Relaxed crystal structures

Sr3ZnSb2O9 (P-3m1), relaxed in r2SCANh:
{"group": "P-3m1", "cell": {"a": 5.63, "c": 6.942}, "sites": [["Sr", "1a", 0, 0, 0], ["Sr", "2d", "1/3", "2/3", 0.3509], ["Zn", "1b", 0, 0, 0.5], ["Sb", "2d", "1/3", "2/3", 0.8287], ["O", "3e", 0.5, 0, 0], ["O", "6i", 0.1693, 0.8307, 0.6759]]}

Sr3CaSb2O9 (P-3m1), relaxed in r2SCANh:
{"group": "P-3m1", "cell": {"a": 5.762, "c": 7.134}, "sites": [["Sr", "1a", 0, 0, 0], ["Sr", "2d", "1/3", "2/3", 0.3437], ["Ca", "1b", 0, 0, 0.5], ["Sb", "2d", "1/3", "2/3", 0.836], ["O", "3e", 0.5, 0, 0], ["O", "6i", 0.1741, 0.8259, 0.6875]]}

Sr3CaTa2O9 (P-3m1), relaxed in r2SCANh:
{"group": "P-3m1", "cell": {"a": 5.782, "c": 7.231}, "sites": [["Sr", "1a", 0, 0, 0], ["Sr", "2d", "1/3", "2/3", 0.3177], ["Ca", "1b", 0, 0, 0.5], ["Ta", "2d", "1/3", "2/3", 0.8295], ["O", "3e", 0.5, 0, 0], ["O", "6i", 0.1737, 0.8263, 0.6892]]}

Ba2Sr2Ta2O9 (P-3m1), relaxed in r2SCANh:
{"group": "P-3m1", "cell": {"a": 5.881, "c": 7.632}, "sites": [["Sr", "1a", 0, 0, 0], ["Ba", "2d", "1/3", "2/3", 0.3028], ["Sr", "1b", 0, 0, 0.5], ["Ta", "2d", "1/3", "2/3", 0.837], ["O", "3e", 0.5, 0, 0], ["O", "6i", 0.175, 0.825, 0.7067]]}

Rb2Sr2Te2O9 (P-3m1), relaxed in r2SCANh:
{"group": "P-3m1", "cell": {"a": 5.789, "c": 7.563}, "sites": [["Sr", "1a", 0, 0, 0], ["Rb", "2d", "1/3", "2/3", 0.3391], ["Sr", "1b", 0, 0, 0.5], ["Te", "2d", "1/3", "2/3", 0.8435], ["O", "3e", 0.5, 0, 0], ["O", "6i", 0.1744, 0.8256, 0.7188]]}

Rb2Sr2W2O9 (P-3m1), relaxed in r2SCANh:
{"group": "P-3m1", "cell": {"a": 5.765, "c": 7.628}, "sites": [["Sr", "1a", 0, 0, 0], ["Rb", "2d", "1/3", "2/3", 0.326], ["Sr", "1b", 0, 0, 0.5], ["W", "2d", "1/3", "2/3", 0.842], ["O", "3e", 0.5, 0, 0], ["O", "6i", 0.1772, 0.8228, 0.7183]]}

Cs2Sr2W2O9 (P-3m1), relaxed in r2SCAN:
{"group": "P-3m1", "cell": {"a": 5.832, "c": 7.73}, "sites": [["Sr", "1a", 0, 0, 0], ["Cs", "2d", "1/3", "2/3", 0.3444], ["Sr", "1b", 0, 0, 0.5], ["W", "2d", "1/3", "2/3", 0.8461], ["O", "3e", 0.5, 0, 0], ["O", "6i", 0.178, 0.822, 0.7225]]}

Rb2Sr2U2O9 (P-3m1), relaxed in r2SCANh:
{"group": "P-3m1", "cell": {"a": 6.142, "c": 7.774}, "sites": [["Sr", "1a", 0, 0, 0], ["Rb", "2d", "1/3", "2/3", 0.3397], ["Sr", "1b", 0, 0, 0.5], ["U", "2d", "1/3", "2/3", 0.8412], ["O", "3e", 0.5, 0, 0], ["O", "6i", 0.1729, 0.8271, 0.708]]}

Cs2Sr2U2O9 (P-3m1), relaxed in r2SCAN:
{"group": "P-3m1", "cell": {"a": 6.211, "c": 7.862}, "sites": [["Sr", "1a", 0, 0, 0], ["Cs", "2d", "1/3", "2/3", 0.3488], ["Sr", "1b", 0, 0, 0.5], ["U", "2d", "1/3", "2/3", 0.8445], ["O", "3e", 0.5, 0, 0], ["O", "6i", 0.173, 0.827, 0.7121]]}

Ba2Sr2Bi2O9 (P-3m1), relaxed in r2SCANh:
{"group": "P-3m1", "cell": {"a": 6.054, "c": 7.684}, "sites": [["Sr", "1a", 0, 0, 0], ["Ba", "2d", "1/3", "2/3", 0.3129], ["Sr", "1b", 0, 0, 0.5], ["Bi", "2d", "1/3", "2/3", 0.8358], ["O", "3e", 0.5, 0, 0], ["O", "6i", 0.1698, 0.8302, 0.6987]]}

Ba2Sr2Nb2O9 (P-3m1), relaxed in r2SCANh:
{"group": "P-3m1", "cell": {"a": 5.878, "c": 7.685}, "sites": [["Sr", "1a", 0, 0, 0], ["Ba", "2d", "1/3", "2/3", 0.292], ["Sr", "1b", 0, 0, 0.5], ["Nb", "2d", "1/3", "2/3", 0.8344], ["O", "3e", 0.5, 0, 0], ["O", "6i", 0.1743, 0.8257, 0.7084]]}

Ba2Sr2Nb2O9 (P63/m), relaxed in r2SCANh:
{"group": "P6_3/m", "cell": {"a": 6.013, "c": 15.51}, "sites": [["Sr", "2a", 0, 0, 0.25], ["Sr", "2b", 0, 0, 0], ["Ba", "4f", "1/3", "2/3", 0.8764], ["Nb", "4f", "1/3", "2/3", 0.1548], ["O", "6h", 0.4108, 0.9555, 0.25], ["O", "12i", 0.2391, 0.3514, 0.1012]]}

Ba2Sr2Nb2O9 (C2/c), relaxed in r2SCANh:
{"group": "C2/c", "cell": {"a": 10.184, "b": 5.888, "c": 15.028, "beta": 89.38}, "sites": [["Sr", "4a", 0, 0, 0], ["Sr", "4e", 0, 0.9769, 0.25], ["Ba", "8f", 0.3342, 0.0101, 0.9037], ["Nb", "8f", 0.3328, -0.0127, 0.1663], ["O", "8f", 0.1727, 0.9459, 0.1049], ["O", "8f", 0.4064, 0.1707, 0.0752], ["O", "8f", 0.4123, 0.7132, 0.124], ["O", "4e", 0, 0.5277, 0.25], ["O", "8f", 0.2582, 0.2595, 0.2344]]}

Ba2Sr2Nb2O9 (P-3), relaxed in r2SCANh:
{"group": "P-3", "cell": {"a": 5.994, "c": 15.555}, "sites": [["Ba", "2c", 0, 0, 0.2494], ["Sr", "1a", 0, 0, 0], ["Sr", "1b", 0, 0, 0.5], ["Ba", "2d", "1/3", "2/3", 0.8827], ["Sr", "2d", "1/3", "2/3", 0.6409], ["Nb", "2d", "1/3", "2/3", 0.1565], ["Nb", "2d", "1/3", "2/3", 0.3489], ["O", "6g", 0.4307, 0.9596, 0.2504], ["O", "6g", 0.2363, 0.353, 0.1], ["O", "6g", 0.2711, 0.3565, 0.3994]]}
